Relaxed structures: R3m MoS2(0001) on Pnma LaGaO3(110)

6 cells of MoS2(0001) on 1 of LaGaO3(110), with [10-10] along [001]; the film is strained by +0.1% and −0.2% in the plane and +0.4% along its normal. The learned potential PET-MAD placed the film on the substrate, for up to three pairs of terminations. DFT then relaxed up to 6 Å on each side of the interface, with the rest of the substrate held and the rest of the film rigid, and the same atoms of each slab alone.

The interface (18 Ga, 18 La, 24 Mo, 54 O and 48 S atoms), relaxed in r2SCAN+rVV10:
162
Lattice="5.5103 0 0 0 9.5152 0 0 0 57.6" pbc="T T F"
O 5.102 1.419 6.657
La 2.829 1.563 6.757
O 1.742 3.719 6.784
O 1.872 9.005 6.87
Ga 0.242 0.059 7.72
Ga 2.757 4.683 7.904
O 4.142 5.788 8.332
O 3.316 3.125 8.85
La 0.157 3.271 8.789
La 2.728 7.884 8.769
O 3.957 0.415 8.867
O 1.26 1.199 8.89
O 0.288 8.027 8.886
O 1.483 5.425 9.085
Ga 5.452 6.349 9.838
Ga 2.823 1.587 9.986
O 4.006 7.24 10.802
O 5.127 4.717 10.936
O 1.574 2.729 11.041
La 5.478 9.436 10.959
O 2.393 0.014 11.103
O 4.303 2.026 11.158
La 2.724 4.856 11.206
O 1.244 6.99 11.3
Ga 0 3.183 12.17
Ga 2.755 7.941 12.17
O 4.277 8.883 13.006
La 2.784 1.526 13.192
O 1.233 4.294 13.245
O 0.382 1.625 13.332
O 3.988 3.656 13.337
O 3.137 6.325 13.251
La 0.028 6.424 13.391
O 1.522 8.583 13.576
Ga 0 0.01 14.412
Ga 2.755 4.767 14.412
O 3.988 0.952 15.248
La 5.482 3.11 15.434
O 1.522 5.878 15.487
O 5.129 7.91 15.493
O 2.374 3.209 15.574
O 4.277 5.24 15.579
La 2.727 8.009 15.633
O 1.233 0.652 15.819
Ga 2.755 1.594 16.654
Ga 0 6.352 16.654
O 4.277 2.536 17.49
La 2.784 4.695 17.676
O 1.233 7.463 17.73
O 3.137 9.494 17.735
O 0.382 4.794 17.816
O 3.988 6.825 17.821
La 0.028 0.078 17.875
O 1.522 2.236 18.061
Ga 0 3.178 18.897
Ga 2.755 7.936 18.897
O 3.988 4.12 19.732
La 5.482 6.279 19.918
O 5.129 1.563 19.977
O 1.522 9.047 19.972
La 2.727 1.662 20.117
O 2.374 6.378 20.058
O 4.277 8.409 20.064
O 1.233 3.821 20.303
Ga 2.758 4.772 21.137
Ga 5.497 0.013 21.171
O 4.269 5.714 22.011
La 2.778 7.855 22.112
O 1.199 1.167 22.174
O 3.112 3.179 22.21
O 3.927 0.457 22.268
La 0.024 3.274 22.338
O 0.382 7.987 22.387
O 1.513 5.468 22.522
Ga 2.687 1.605 23.328
Ga 0.055 6.35 23.472
O 4.028 7.268 24.241
O 2.212 0.042 24.446
O 4.249 1.987 24.395
O 5.215 4.673 24.416
O 1.549 2.788 24.461
La 5.368 9.441 24.541
La 2.784 4.822 24.555
O 1.361 6.903 24.999
Ga 2.749 8.005 25.412
Ga 5.292 3.103 25.561
O 3.697 3.671 26.454
O 3.754 8.967 26.54
La 2.693 1.603 26.59
O 0.394 1.659 26.565
S 4.525 1.567 29.302
S 1.769 3.168 29.302
S 4.539 4.75 29.293
S 1.78 6.325 29.288
S 4.54 7.898 29.293
S 1.766 9.485 29.297
Mo 5.441 3.158 30.85
Mo 2.706 4.745 30.848
Mo 2.705 7.906 30.846
Mo 5.44 9.491 30.849
Mo 2.689 1.567 30.855
Mo 5.455 6.325 30.86
S 4.525 1.567 32.407
S 1.773 3.157 32.402
S 4.533 4.739 32.412
S 1.786 6.326 32.405
S 4.532 7.911 32.411
S 1.772 9.492 32.401
S 0.859 1.567 35.497
S 3.614 3.153 35.497
S 0.859 4.739 35.497
S 3.614 6.325 35.497
S 0.859 7.911 35.497
S 3.614 9.496 35.497
Mo 4.532 1.566 37.052
Mo 1.776 3.152 37.052
Mo 4.532 4.737 37.052
Mo 1.776 6.323 37.052
Mo 4.532 7.909 37.052
Mo 1.776 9.495 37.052
S 0.857 1.566 38.607
S 3.612 3.152 38.607
S 0.857 4.737 38.607
S 3.612 6.323 38.607
S 0.857 7.909 38.607
S 3.612 9.495 38.607
S 2.695 1.567 41.726
S 5.45 3.153 41.726
S 2.695 4.739 41.726
S 5.45 6.325 41.726
S 2.695 7.911 41.726
S 5.45 9.496 41.726
Mo 0.858 1.566 43.281
Mo 3.613 3.152 43.281
Mo 0.858 4.737 43.281
Mo 3.613 6.323 43.281
Mo 0.858 7.909 43.281
Mo 3.613 9.495 43.281
S 2.694 1.566 44.836
S 5.449 3.152 44.836
S 2.694 4.737 44.836
S 5.449 6.323 44.836
S 2.694 7.909 44.836
S 5.449 9.495 44.836
S 4.534 1.569 47.872
S 1.778 3.155 47.872
S 4.534 4.741 47.872
S 1.778 6.327 47.872
S 4.534 7.913 47.872
S 1.778 9.499 47.872
Mo 2.697 1.567 49.425
Mo 5.452 3.152 49.425
Mo 2.697 4.738 49.425
Mo 5.452 6.324 49.425
Mo 2.697 7.91 49.425
Mo 5.452 9.496 49.425
S 4.533 1.567 50.98
S 1.777 3.153 50.98
S 4.533 4.739 50.98
S 1.777 6.325 50.98
S 4.533 7.911 50.98
S 1.777 9.497 50.98

The strained slab of R3m MoS2(0001) alone (24 Mo and 48 S atoms), relaxed in r2SCAN+rVV10:
72
Lattice="5.5103 0 0 0 9.5152 0 0 0 35.84" pbc="T T F"
S 4.535 1.562 7.103
S 1.78 3.148 7.103
S 4.535 4.734 7.104
S 1.78 6.32 7.103
S 4.536 7.905 7.103
S 1.781 9.491 7.103
Mo 2.699 1.561 8.658
Mo 5.454 3.147 8.657
Mo 2.699 4.733 8.657
Mo 5.454 6.319 8.658
Mo 2.699 7.904 8.658
Mo 5.454 9.491 8.657
S 4.536 1.562 10.211
S 1.781 3.148 10.212
S 4.537 4.734 10.212
S 1.78 6.32 10.212
S 4.536 7.906 10.211
S 1.78 9.492 10.211
S 0.863 1.567 13.254
S 3.618 3.153 13.254
S 0.863 4.739 13.254
S 3.618 6.324 13.254
S 0.863 7.91 13.254
S 3.618 9.496 13.254
Mo 4.536 1.565 14.809
Mo 1.781 3.151 14.809
Mo 4.536 4.737 14.809
Mo 1.781 6.323 14.809
Mo 4.536 7.909 14.809
Mo 1.781 9.495 14.809
S 0.862 1.565 16.364
S 3.617 3.151 16.364
S 0.862 4.737 16.364
S 3.617 6.323 16.364
S 0.862 7.909 16.364
S 3.617 9.495 16.364
S 2.7 1.567 19.483
S 5.455 3.153 19.483
S 2.7 4.739 19.483
S 5.455 6.324 19.483
S 2.7 7.91 19.483
S 5.455 9.496 19.483
Mo 0.863 1.565 21.038
Mo 3.618 3.151 21.038
Mo 0.863 4.737 21.038
Mo 3.618 6.323 21.038
Mo 0.863 7.909 21.038
Mo 3.618 9.495 21.038
S 2.699 1.565 22.593
S 5.454 3.151 22.593
S 2.699 4.737 22.593
S 5.454 6.323 22.593
S 2.699 7.909 22.593
S 5.454 9.495 22.593
S 4.538 1.569 25.629
S 1.783 3.155 25.629
S 4.538 4.741 25.629
S 1.783 6.327 25.629
S 4.538 7.912 25.629
S 1.783 9.498 25.629
Mo 2.702 1.566 27.183
Mo 5.457 3.152 27.183
Mo 2.702 4.738 27.183
Mo 5.457 6.324 27.183
Mo 2.702 7.91 27.183
Mo 5.457 9.496 27.183
S 4.537 1.567 28.737
S 1.782 3.153 28.737
S 4.537 4.739 28.737
S 1.782 6.324 28.737
S 4.537 7.91 28.737
S 1.782 9.496 28.737

The interface (18 Ga, 18 La, 24 Mo, 54 O and 48 S atoms), relaxed in r2SCAN+rVV10:
162
Lattice="5.5103 0 0 0 9.5152 0 0 0 60.48" pbc="T T F"
O 5.397 8.693 7.827
La 0.134 6.468 8.193
O 2.514 6.509 8.4
O 0.97 4.206 8.531
Ga 0.012 0.022 9.367
Ga 2.568 4.84 9.357
O 4.361 5.676 10.069
O 1.175 1.106 10.287
O 3.152 3.285 10.342
O 4.014 0.464 10.385
La 0.051 3.336 10.447
La 2.814 7.848 10.364
O 0.387 7.913 10.393
O 1.58 5.501 10.85
Ga 2.762 1.634 11.329
Ga 0.005 6.353 11.564
O 3.995 7.277 12.351
O 1.499 2.657 12.544
O 2.408 0.038 12.598
La 5.508 0.012 12.557
O 5.149 4.754 12.626
O 4.237 2.099 12.651
La 2.75 4.775 12.762
O 1.208 7.063 12.939
Ga 0 3.183 13.732
Ga 2.755 7.941 13.732
O 4.277 8.883 14.568
La 2.784 1.526 14.754
O 1.233 4.294 14.807
O 3.137 6.325 14.813
O 0.382 1.625 14.894
O 3.988 3.656 14.899
La 0.028 6.424 14.953
O 1.522 8.583 15.138
Ga 0 0.01 15.974
Ga 2.755 4.767 15.974
O 3.988 0.952 16.81
La 5.482 3.11 16.996
O 1.522 5.878 17.049
O 2.374 3.209 17.136
O 4.277 5.24 17.141
O 5.129 7.91 17.055
La 2.727 8.009 17.195
O 1.233 0.652 17.381
Ga 2.755 1.594 18.216
Ga 0 6.352 18.216
O 4.277 2.536 19.052
La 2.784 4.695 19.238
O 1.233 7.463 19.292
O 3.137 9.494 19.297
La 0.028 0.078 19.437
O 0.382 4.794 19.378
O 3.988 6.825 19.383
O 1.522 2.236 19.623
Ga 0 3.178 20.459
Ga 2.755 7.936 20.459
O 3.988 4.12 21.294
O 5.129 1.563 21.539
La 5.482 6.279 21.48
O 1.522 9.047 21.534
O 2.374 6.378 21.62
O 4.277 8.409 21.626
La 2.727 1.662 21.679
O 1.233 3.821 21.865
Ga 0.008 0.007 22.712
Ga 2.762 4.756 22.709
O 4.309 5.654 23.482
La 2.766 7.912 23.674
O 1.293 1.079 23.77
O 3.121 3.14 23.826
O 0.374 7.944 23.819
O 4.038 0.532 23.919
La 0.003 3.187 23.863
O 1.527 5.414 24.121
Ga 5.499 6.345 24.88
Ga 2.758 1.556 25.086
O 3.939 7.205 25.599
O 1.469 2.7 25.982
O 5.068 4.767 26.009
La 5.482 9.398 25.977
La 2.665 4.842 26.141
O 2.363 9.421 26.087
O 4.298 2.088 26.219
O 1.161 7.024 26.391
Ga 0 3.186 27.03
Ga 2.954 7.883 27.079
O 4.539 8.551 27.892
O 3.038 6.233 28.064
La 5.421 6.322 28.299
O 0.485 4.076 28.476
S 4.307 1.249 30.995
S 1.551 2.828 30.999
S 4.288 4.416 31.014
S 1.544 6.005 31.033
S 4.293 7.597 31.034
S 1.545 9.174 31
Mo 2.469 1.248 32.559
Mo 5.226 2.833 32.555
Mo 2.46 4.409 32.568
Mo 5.211 6.001 32.583
Mo 2.458 7.595 32.575
Mo 5.224 9.183 32.564
S 4.304 1.253 34.112
S 1.545 2.825 34.118
S 4.298 4.407 34.123
S 1.544 6.001 34.127
S 4.299 7.599 34.127
S 1.545 9.185 34.119
S 0.657 1.273 37.214
S 3.412 2.859 37.214
S 0.657 4.445 37.214
S 3.412 6.031 37.214
S 0.657 7.616 37.214
S 3.412 9.202 37.214
Mo 4.33 1.272 38.77
Mo 1.575 2.857 38.77
Mo 4.33 4.443 38.77
Mo 1.575 6.029 38.77
Mo 4.33 7.615 38.77
Mo 1.575 9.201 38.77
S 0.656 1.271 40.325
S 3.411 2.857 40.325
S 0.656 4.443 40.325
S 3.411 6.029 40.325
S 0.656 7.615 40.325
S 3.411 9.201 40.325
S 2.494 1.273 43.443
S 5.249 2.859 43.443
S 2.494 4.445 43.443
S 5.249 6.031 43.443
S 2.494 7.616 43.443
S 5.249 9.202 43.443
Mo 0.657 1.272 44.999
Mo 3.412 2.857 44.999
Mo 0.657 4.443 44.999
Mo 3.412 6.029 44.999
Mo 0.657 7.615 44.999
Mo 3.412 9.201 44.999
S 2.493 1.271 46.554
S 5.248 2.857 46.554
S 2.493 4.443 46.554
S 5.248 6.029 46.554
S 2.493 7.615 46.554
S 5.248 9.201 46.554
S 4.332 1.275 49.59
S 1.577 2.861 49.59
S 4.332 4.447 49.59
S 1.577 6.033 49.59
S 4.332 7.619 49.59
S 1.577 9.205 49.59
Mo 2.496 1.272 51.143
Mo 5.251 2.858 51.143
Mo 2.496 4.444 51.143
Mo 5.251 6.03 51.143
Mo 2.496 7.616 51.143
Mo 5.251 9.202 51.143
S 4.331 1.273 52.698
S 1.576 2.859 52.698
S 4.331 4.445 52.698
S 1.576 6.031 52.698
S 4.331 7.617 52.698
S 1.576 9.202 52.698

The interface (18 Ga, 18 La, 24 Mo, 54 O and 48 S atoms), relaxed in r2SCAN+rVV10:
162
Lattice="5.5103 0 0 0 9.5152 0 0 0 57.6" pbc="T T F"
O 2.406 6.041 6.613
La 0.14 6.249 6.745
O 4.608 8.413 6.688
O 4.757 4.139 6.875
Ga 3.097 4.709 7.668
Ga 5.481 9.45 7.865
O 1.237 1.104 8.508
La 2.917 7.907 8.693
O 4.123 5.893 8.765
La 0.02 3.222 8.914
O 3.028 3.272 8.883
O 0.554 7.936 8.882
O 4.084 0.525 8.965
O 1.294 5.295 8.973
Ga 2.732 1.595 9.817
Ga 0.038 6.351 10.01
O 4.102 7.419 10.824
O 2.372 0.034 11.034
La 5.49 0.003 11.04
O 1.475 2.617 10.984
O 4.228 2.115 11.101
O 5.122 4.748 11.065
La 2.717 4.785 11.074
O 1.328 6.92 11.331
Ga 0 3.183 12.166
Ga 2.755 7.941 12.166
O 4.277 8.883 13.002
La 2.784 1.526 13.188
O 1.233 4.294 13.241
O 3.137 6.325 13.246
O 0.382 1.625 13.328
O 3.988 3.656 13.333
La 0.028 6.424 13.386
O 1.522 8.583 13.572
Ga 0 0.01 14.408
Ga 2.755 4.767 14.408
O 3.988 0.952 15.244
La 5.482 3.11 15.43
O 1.522 5.878 15.483
O 5.129 7.91 15.489
O 2.374 3.209 15.57
O 4.277 5.24 15.575
La 2.727 8.009 15.629
O 1.233 0.652 15.815
Ga 2.755 1.594 16.65
Ga 0 6.352 16.65
O 4.277 2.536 17.486
La 2.784 4.695 17.672
O 1.233 7.463 17.725
O 3.137 9.494 17.731
O 0.382 4.794 17.812
O 3.988 6.825 17.817
La 0.028 0.078 17.871
O 1.522 2.236 18.057
Ga 0 3.178 18.892
Ga 2.755 7.936 18.892
O 3.988 4.12 19.728
La 5.482 6.279 19.914
O 5.129 1.563 19.973
O 1.522 9.047 19.968
La 2.727 1.662 20.113
O 2.374 6.378 20.054
O 4.277 8.409 20.059
O 1.233 3.821 20.299
Ga 2.728 4.778 21.145
Ga 0.018 9.51 21.13
O 4.163 5.791 21.987
O 1.293 1.068 22.195
La 2.796 7.932 22.215
O 0.392 7.952 22.236
O 4.055 0.579 22.325
La 0.007 3.18 22.258
O 3.131 3.159 22.277
O 1.388 5.279 22.475
Ga 5.466 6.356 23.297
Ga 2.776 1.589 23.481
O 1.413 2.65 24.343
O 4.202 7.437 24.328
O 4.957 4.756 24.407
O 2.471 9.426 24.404
La 5.503 9.49 24.402
O 1.38 6.797 24.523
La 2.604 4.79 24.589
O 4.258 2.08 24.807
Ga 0.018 3.245 25.437
Ga 2.45 7.957 25.592
O 0.82 8.543 26.434
O 0.889 4.271 26.62
La 5.399 6.439 26.61
O 3.108 6.57 26.618
S 1.713 0.076 29.333
S 4.465 1.653 29.329
S 1.714 3.225 29.337
S 4.451 4.814 29.34
S 1.698 6.411 29.345
S 4.456 8.01 29.343
Mo 5.391 0.072 30.89
Mo 2.63 1.652 30.901
Mo 5.389 3.234 30.888
Mo 2.615 4.819 30.891
Mo 5.373 6.411 30.898
Mo 2.618 8.001 30.891
S 4.471 1.653 32.446
S 4.457 4.821 32.443
S 1.7 6.411 32.448
S 4.458 8.001 32.445
S 1.708 0.066 32.452
S 1.707 3.238 32.453
S 3.547 0.076 35.542
S 0.792 1.661 35.542
S 3.547 3.247 35.542
S 0.792 4.833 35.542
S 3.547 6.419 35.542
S 0.792 8.005 35.542
Mo 1.71 0.074 37.098
Mo 4.465 1.66 37.098
Mo 1.71 3.246 37.098
Mo 4.465 4.832 37.098
Mo 1.71 6.418 37.098
Mo 4.465 8.004 37.098
S 3.546 0.074 38.653
S 0.79 1.66 38.653
S 3.546 3.246 38.653
S 0.79 4.832 38.653
S 3.546 6.418 38.653
S 0.79 8.003 38.653
S 5.383 0.076 41.771
S 2.628 1.661 41.771
S 5.383 3.247 41.771
S 2.628 4.833 41.771
S 5.383 6.419 41.771
S 2.628 8.005 41.771
Mo 3.546 0.074 43.327
Mo 0.791 1.66 43.327
Mo 3.546 3.246 43.327
Mo 0.791 4.832 43.327
Mo 3.546 6.418 43.327
Mo 0.791 8.004 43.327
S 5.382 0.074 44.882
S 2.627 1.66 44.882
S 5.382 3.246 44.882
S 2.627 4.832 44.882
S 5.382 6.418 44.882
S 2.627 8.003 44.882
S 1.712 0.078 47.917
S 4.467 1.664 47.917
S 1.712 3.25 47.917
S 4.467 4.835 47.917
S 1.712 6.421 47.917
S 4.467 8.007 47.917
Mo 5.385 0.075 49.471
Mo 2.63 1.661 49.471
Mo 5.385 3.247 49.471
Mo 2.63 4.833 49.471
Mo 5.385 6.419 49.471
Mo 2.63 8.004 49.471
S 1.71 0.076 51.026
S 4.466 1.661 51.026
S 1.71 3.247 51.026
S 4.466 4.833 51.026
S 1.71 6.419 51.026
S 4.466 8.005 51.026
